Relaxed structures: P-4m2 HgCdTe2(112) [zincblende (110)] on Pnma CaSc2O4(001)

1 cell of HgCdTe2(112) on 2 of CaSc2O4(001), with [1-10] along [010]; the film is strained by +1.9% and −3.7% in the plane and +1.5% along its normal. The learned potential PET-MAD placed the film on the substrate, for up to three pairs of terminations. DFT then relaxed up to 6 Å on each side of the interface, with the rest of the substrate held and the rest of the film rigid, and the same atoms of each slab alone.

The interface (16 Ca, 10 Cd, 10 Hg, 64 O, 32 Sc and 20 Te atoms), relaxed in r2SCAN+rVV10:
152
Lattice="6.2789 0 0 0 9.4215 0 0 0 60.48" pbc="T T F"
O 2.358 0.22 7.889
O 5.497 0.22 7.889
O 0.786 6.764 8.47
O 3.925 6.764 8.47
Ca 2.357 2.308 8.645
Ca 5.496 2.308 8.645
Sc 0.788 8.822 8.801
Sc 3.927 8.822 8.801
Sc 2.356 5.635 8.947
Sc 5.495 5.635 8.947
O 0.786 4.053 8.999
O 3.926 4.053 8.999
O 0.786 1.339 9.994
O 3.926 1.339 9.994
O 2.355 8.338 10.419
O 5.494 8.338 10.419
O 2.356 5.462 10.938
O 5.495 5.462 10.938
Sc 2.356 0.749 11.342
Sc 5.496 0.749 11.342
Sc 0.787 4.044 11.349
Sc 3.926 4.044 11.349
Ca 0.785 7.195 11.733
Ca 3.925 7.195 11.733
O 2.355 2.816 12.028
O 5.495 2.816 12.028
O 0.786 0.238 12.553
O 3.926 0.238 12.553
O 0.785 4.907 13.241
O 3.924 4.907 13.241
O 2.355 7.46 13.724
O 5.494 7.46 13.724
Ca 0.785 2.409 13.94
Ca 3.924 2.409 13.94
Sc 0.785 8.754 14.394
Sc 3.924 8.754 14.394
Sc 2.355 5.465 14.451
Sc 5.494 5.465 14.451
O 2.355 0.754 14.795
O 5.494 0.754 14.795
O 2.355 3.539 15.378
O 5.494 3.539 15.378
O 0.785 5.883 15.9
O 3.924 5.883 15.9
O 0.785 8.667 16.484
O 3.924 8.667 16.484
Sc 0.785 3.957 16.828
Sc 3.924 3.957 16.828
Sc 2.355 0.668 16.885
Sc 5.494 0.668 16.885
Ca 2.355 7.013 17.339
Ca 5.494 7.013 17.339
O 0.785 1.962 17.555
O 3.924 1.962 17.555
O 2.355 4.515 18.038
O 5.494 4.515 18.038
O 2.355 9.226 18.793
O 5.494 9.226 18.793
O 0.785 6.673 19.275
O 3.924 6.673 19.275
Ca 2.355 2.302 19.491
Ca 5.494 2.302 19.491
Sc 2.355 5.378 19.946
Sc 5.494 5.378 19.946
Sc 0.785 8.667 20.002
Sc 3.924 8.667 20.002
O 0.785 3.956 20.346
O 3.924 3.956 20.346
O 0.785 1.172 20.93
O 3.924 1.172 20.93
O 2.355 8.25 21.452
O 5.494 8.25 21.452
O 2.355 5.465 22.035
O 5.494 5.465 22.035
Sc 2.355 0.754 22.38
Sc 5.494 0.754 22.38
Sc 0.785 4.043 22.436
Sc 3.924 4.043 22.436
Ca 0.785 7.119 22.891
Ca 3.924 7.119 22.891
O 2.355 2.749 23.107
O 5.494 2.749 23.107
O 0.785 0.196 23.589
O 3.924 0.196 23.589
O 0.782 4.959 24.288
O 3.928 4.966 24.282
O 2.355 7.511 24.816
O 5.496 7.509 24.82
Ca 0.787 2.446 25.088
Ca 3.927 2.454 25.068
Sc 2.36 5.47 25.49
Sc 5.49 5.475 25.487
Sc 0.785 8.75 25.491
Sc 3.928 8.75 25.484
O 2.373 0.748 25.864
O 5.481 0.74 25.893
O 2.368 3.63 26.401
O 5.487 3.625 26.39
O 0.796 5.984 26.888
O 3.909 5.984 26.899
O 0.798 8.724 27.708
O 3.917 8.707 27.78
Sc 2.366 0.841 27.855
Sc 5.497 0.83 27.903
Sc 0.768 4.05 27.91
Sc 3.948 4.034 27.966
O 0.799 2.017 28.152
O 3.926 2.004 28.31
Ca 2.333 6.985 28.278
Ca 5.499 6.953 28.285
O 5.508 4.785 28.938
O 2.356 4.8 29.042
Te 0.141 2.347 31.164
Cd 1.752 4.675 31.152
Te 0.534 7.298 31.203
Hg 1.725 0.357 32.071
Te 3.457 4.805 33.479
Cd 5.222 6.997 33.543
Hg 5.209 2.63 33.626
Te 3.81 0.058 33.772
Cd 2.046 0.061 35.948
Te 0.472 2.404 35.948
Hg 2.017 4.779 35.953
Te 0.466 7.147 35.953
Te 3.605 0.067 38.299
Cd 5.186 2.403 38.294
Te 3.611 4.746 38.294
Hg 5.156 7.122 38.299
Hg 2.017 0.042 40.645
Te 0.466 2.409 40.645
Cd 2.046 4.745 40.64
Te 0.472 7.088 40.64
Te 3.611 0.008 42.986
Hg 5.156 2.384 42.991
Te 3.605 4.751 42.991
Cd 5.186 7.087 42.986
Cd 2.046 0.007 45.332
Te 0.472 2.35 45.332
Hg 2.017 4.726 45.338
Te 0.466 7.093 45.338
Te 3.605 0.013 47.684
Cd 5.186 2.349 47.678
Te 3.611 4.692 47.678
Hg 5.156 7.068 47.684
Te 0.513 2.336 49.993
Te 0.545 7.067 49.975
Hg 2.182 0 50.145
Cd 2.091 4.692 50.087
Hg 4.7 2.372 51.826
Cd 4.733 7.039 51.789
Te 3.411 4.719 52.58
Te 3.481 9.404 52.623

The strained slab of P-4m2 HgCdTe2(112) [zincblende (110)] alone (10 Cd, 10 Hg and 20 Te atoms), relaxed in r2SCAN+rVV10:
40
Lattice="6.2789 0 0 0 9.4215 0 0 0 35.84" pbc="T T F"
Te 0.361 2.417 7.13
Te 0.323 7.105 7.169
Hg 1.566 0.04 7.941
Cd 1.601 4.769 7.969
Hg 5.321 2.408 9.59
Cd 5.245 7.129 9.633
Te 3.676 0.067 9.755
Te 3.691 4.759 9.777
Cd 2.054 0.051 12.05
Te 0.479 2.394 12.051
Hg 2.024 4.77 12.056
Te 0.473 7.137 12.056
Te 3.612 0.057 14.402
Cd 5.193 2.393 14.396
Te 3.619 4.736 14.397
Hg 5.163 7.112 14.402
Hg 2.024 0.032 16.748
Te 0.473 2.399 16.748
Cd 2.054 4.735 16.742
Te 0.479 7.078 16.743
Hg 5.163 2.374 19.094
Te 3.612 4.741 19.094
Cd 5.193 7.077 19.088
Te 3.619 9.42 19.089
Te 0.479 2.34 21.435
Hg 2.024 4.716 21.44
Te 0.473 7.083 21.44
Cd 2.054 9.419 21.435
Te 3.612 0.004 23.786
Cd 5.193 2.34 23.781
Te 3.619 4.682 23.781
Hg 5.163 7.058 23.786
Te 0.52 2.326 26.096
Te 0.552 7.058 26.078
Cd 2.098 4.683 26.19
Hg 2.189 9.411 26.247
Hg 4.708 2.362 27.928
Cd 4.74 7.03 27.892
Te 3.418 4.709 28.683
Te 3.489 9.395 28.726
